Relaxed structures from a DFT study of the gas-phase protolysis MoO2I2 + CH3OH → MoO2(CH3O)I + HI

They can include metastable forms and fragments. Learned potentials proposed many of the starting structures.

A free molecule (1 C, 3 H, 1 I, 1 Mo and 3 O atoms, singlet), relaxed in ωB97X-D3(BJ):
9
pbc="F F F"
Mo 0.247 1.112 0.853
C -0.092 -1.165 -1.062
H 0.337 -1.778 -0.254
H -1.138 -1.461 -1.232
H 0.485 -1.317 -1.987
O -0.053 0.217 -0.725
I -2.014 1.837 1.898
O 1.2 2.453 0.584
O 1.029 0.102 1.925
